Relaxed structures from a DFT study of C2H2 adsorbed on Rh(111) precovered with 23.8 B per nm²

They can include metastable forms and reference structures, such as a clean host or a free molecule. Learned potentials proposed many of the starting structures, and made any amorphous part.

A slab (B24C2H2Rh64), relaxed in rev-vdW-DF2 with the first 32 atoms held:
92
Lattice="10.7803 0 0 -5.3901 9.336 0 0 0 25" pbc="T T F"
Rh 0 1.556 6
Rh 2.695 1.556 6
Rh 5.39 1.556 6
Rh 8.085 1.556 6
Rh -1.347 3.89 6
Rh 1.347 3.89 6
Rh 4.043 3.89 6
Rh 6.738 3.89 6
Rh -2.695 6.224 6
Rh 0 6.224 6
Rh 2.695 6.224 6
Rh 5.39 6.224 6
Rh -4.043 8.558 6
Rh -1.348 8.558 6
Rh 1.348 8.558 6
Rh 4.043 8.558 6
Rh 1.347 0.778 8.2
Rh 4.043 0.778 8.2
Rh 6.738 0.778 8.2
Rh 9.433 0.778 8.2
Rh 0 3.112 8.2
Rh 2.695 3.112 8.2
Rh 5.39 3.112 8.2
Rh 8.085 3.112 8.2
Rh -1.347 5.446 8.2
Rh 1.347 5.446 8.2
Rh 4.043 5.446 8.2
Rh 6.738 5.446 8.2
Rh -2.695 7.78 8.2
Rh 0 7.78 8.2
Rh 2.695 7.78 8.2
Rh 5.39 7.78 8.2
Rh 4.091 2.332 10.329
Rh -1.311 2.352 10.326
Rh 6.721 2.381 10.279
Rh -0.005 4.699 10.302
Rh -1.326 6.989 10.338
Rh 8.084 0.044 10.434
Rh 1.381 2.296 10.439
Rh -2.68 4.669 10.431
Rh -4.011 6.98 10.439
Rh 3.987 6.965 10.428
Rh 1.339 7.054 10.373
Rh 2.691 4.657 10.472
Rh -2.613 9.298 10.505
Rh 0.02 0.03 10.613
Rh 5.412 0.007 10.576
Rh 5.405 4.657 10.721
B 5.337 7.583 11.831
B 7 3.648 11.943
B -1.259 5.503 11.939
B 9.239 1.181 12.042
B 2.768 2.935 11.976
B 1.49 8.476 12.003
B 1.819 0.948 12.132
B 3.855 4.665 12.221
Rh 0.896 3.929 12.484
Rh 7.118 1.378 12.593
Rh 3.975 1.241 12.655
Rh -1.784 3.28 12.729
Rh 2.171 6.278 12.688
Rh -1.42 7.832 12.755
Rh -3.271 5.697 12.908
Rh 3.715 8.592 12.996
Rh -4.023 8.394 13.105
Rh 4.816 6.158 13.318
Rh 0.112 1.395 13.411
Rh 5.735 3.58 13.559
Rh 3.091 3.748 13.975
Rh -0.775 5.406 14.025
Rh 1.014 8.586 14.053
B 5.928 1.524 14.235
B -0.251 3.357 14.252
B 6.211 5.248 14.526
B 5.184 9.024 14.519
B 4.405 2.274 14.641
B 1.298 2.765 14.648
B 1.083 4.479 14.65
B 1.095 6.278 14.556
B 2.556 7.241 14.556
B -2.086 7.004 14.737
B -0.442 7.316 14.656
B 4.692 0.616 14.879
Rh 2.55 1.089 14.903
B -3.717 6.58 15.039
B 4.107 7.38 14.951
B -1.555 8.573 15.058
B -3.256 8.264 15.217
C 5.07 8.177 15.88
C -4.336 7.661 16.158
H 4.555 8.639 16.735
H -4.073 7.404 17.192

A slab (B24C2H2Rh64), relaxed in rev-vdW-DF2 with the first 32 atoms held:
92
Lattice="10.7803 0 0 -5.3901 9.336 0 0 0 25" pbc="T T F"
Rh 0 1.556 6
Rh 2.695 1.556 6
Rh 5.39 1.556 6
Rh 8.085 1.556 6
Rh -1.347 3.89 6
Rh 1.347 3.89 6
Rh 4.043 3.89 6
Rh 6.738 3.89 6
Rh -2.695 6.224 6
Rh 0 6.224 6
Rh 2.695 6.224 6
Rh 5.39 6.224 6
Rh -4.043 8.558 6
Rh -1.348 8.558 6
Rh 1.348 8.558 6
Rh 4.043 8.558 6
Rh 1.347 0.778 8.2
Rh 4.043 0.778 8.2
Rh 6.738 0.778 8.2
Rh 9.433 0.778 8.2
Rh 0 3.112 8.2
Rh 2.695 3.112 8.2
Rh 5.39 3.112 8.2
Rh 8.085 3.112 8.2
Rh -1.347 5.446 8.2
Rh 1.347 5.446 8.2
Rh 4.043 5.446 8.2
Rh 6.738 5.446 8.2
Rh -2.695 7.78 8.2
Rh 0 7.78 8.2
Rh 2.695 7.78 8.2
Rh 5.39 7.78 8.2
Rh 5.38 0.005 10.345
Rh -1.372 6.989 10.334
Rh 2.757 0.032 10.382
Rh -1.337 2.362 10.359
Rh 1.376 2.363 10.381
Rh 4.056 2.35 10.387
Rh 6.729 2.38 10.399
Rh 0.053 4.693 10.442
Rh 2.68 4.681 10.414
Rh -3.989 6.948 10.374
Rh 3.962 6.97 10.402
Rh 8.065 0.015 10.462
Rh 0.019 0.076 10.471
Rh 5.368 4.66 10.469
Rh 8.08 4.671 10.489
Rh 1.31 7.045 10.511
B 5.399 7.71 11.658
B 1.357 8.667 11.931
B 1.701 1.183 12.072
B 9.929 1.276 12.067
B -0.769 5.789 12.078
B 7.46 3.693 12.186
B 3.788 4.703 12.217
B 3.729 2.783 12.423
Rh 5.361 1.473 12.515
Rh -0.782 8.025 12.615
Rh 7.989 1.664 12.673
Rh 1.767 3.529 12.724
Rh -1.046 3.641 12.676
Rh -3.67 8.46 12.662
Rh 5.319 5.993 12.839
Rh 2.456 6.232 12.829
Rh -2.678 5.861 13.033
Rh 4.054 8.655 12.959
Rh 0.313 1.322 13.802
Rh 2.99 1.264 13.868
Rh 6.57 3.65 14.004
Rh 1.511 8.921 13.989
Rh 0.017 5.638 14.141
B 0.232 3.513 14.229
B 5.795 8.538 14.316
B 6.482 1.576 14.39
Rh 3.975 4.079 14.371
B -1.63 6.95 14.473
B -3.228 7.554 14.546
B 4.948 0.486 14.616
B 4.912 2.235 14.566
B -1.781 8.64 14.648
B 2.892 7.354 14.694
B 4.503 7.484 14.711
B 1.752 2.714 14.823
B 5.58 5.376 14.836
B -0.221 7.922 14.786
B 2.087 5.69 15.004
B 1.273 7.124 15.014
B 6.062 6.971 15.073
C 2.514 3.365 16.006
C 2.699 4.756 16.063
H 2.924 2.744 16.811
H 3.24 5.178 16.918

A slab (B24C2H2Rh64), relaxed in rev-vdW-DF2 with the first 32 atoms held:
92
Lattice="10.7803 0 0 -5.3901 9.336 0 0 0 25" pbc="T T F"
Rh 0 1.556 6
Rh 2.695 1.556 6
Rh 5.39 1.556 6
Rh 8.085 1.556 6
Rh -1.347 3.89 6
Rh 1.347 3.89 6
Rh 4.043 3.89 6
Rh 6.738 3.89 6
Rh -2.695 6.224 6
Rh 0 6.224 6
Rh 2.695 6.224 6
Rh 5.39 6.224 6
Rh -4.043 8.558 6
Rh -1.348 8.558 6
Rh 1.348 8.558 6
Rh 4.043 8.558 6
Rh 1.347 0.778 8.2
Rh 4.043 0.778 8.2
Rh 6.738 0.778 8.2
Rh 9.433 0.778 8.2
Rh 0 3.112 8.2
Rh 2.695 3.112 8.2
Rh 5.39 3.112 8.2
Rh 8.085 3.112 8.2
Rh -1.347 5.446 8.2
Rh 1.347 5.446 8.2
Rh 4.043 5.446 8.2
Rh 6.738 5.446 8.2
Rh -2.695 7.78 8.2
Rh 0 7.78 8.2
Rh 2.695 7.78 8.2
Rh 5.39 7.78 8.2
Rh 4.084 2.354 10.309
Rh 6.715 2.377 10.289
Rh 0.001 4.694 10.306
Rh 8.087 0.043 10.416
Rh -1.313 2.339 10.371
Rh 1.362 2.321 10.415
Rh -4.005 6.971 10.406
Rh -1.327 6.986 10.362
Rh 1.336 7.046 10.408
Rh 3.975 6.96 10.424
Rh 0.008 0.015 10.514
Rh -2.678 4.652 10.452
Rh 2.703 4.67 10.487
Rh -2.629 9.321 10.452
Rh 5.414 0.029 10.552
Rh 5.414 4.676 10.805
B 5.342 7.532 11.805
B -1.21 5.415 11.936
B 2.766 3.032 11.959
B 7.007 3.586 11.96
B 1.61 8.412 12.017
B 1.717 1.113 12.109
B 9.284 1.26 12.14
B 3.897 4.777 12.303
Rh 0.895 3.91 12.504
Rh 7.13 1.333 12.598
Rh 3.906 1.351 12.629
Rh 2.272 6.242 12.739
Rh -1.357 8.041 12.663
Rh -1.776 3.341 12.807
Rh -3.963 8.495 12.83
Rh 3.759 8.64 12.919
Rh -3.198 5.763 12.963
Rh 4.985 6.205 13.429
Rh 0.091 1.428 13.597
Rh 5.779 3.517 13.576
Rh 3.125 3.735 14.002
Rh -0.644 5.666 13.969
Rh 1.061 8.481 14.046
B 5.847 1.336 14.185
B -0.263 3.519 14.286
B -2.409 7.114 14.299
B 5.426 8.863 14.543
B 4.376 2.111 14.63
B 4.571 0.242 14.676
B 1.265 2.863 14.697
B 1.099 4.557 14.705
B 6.47 5.095 14.662
B 1.322 6.25 14.671
B -0.752 7.684 14.668
B 2.655 7.23 14.75
Rh 2.502 1.157 14.938
B 4.165 7.722 14.868
B -3.721 8.445 14.988
B -2.092 8.535 15.218
B 5.681 7.531 15.562
C 6.576 5.314 16.182
C 6.135 6.517 16.64
H 6.977 4.556 16.865
H 6.18 6.788 17.702
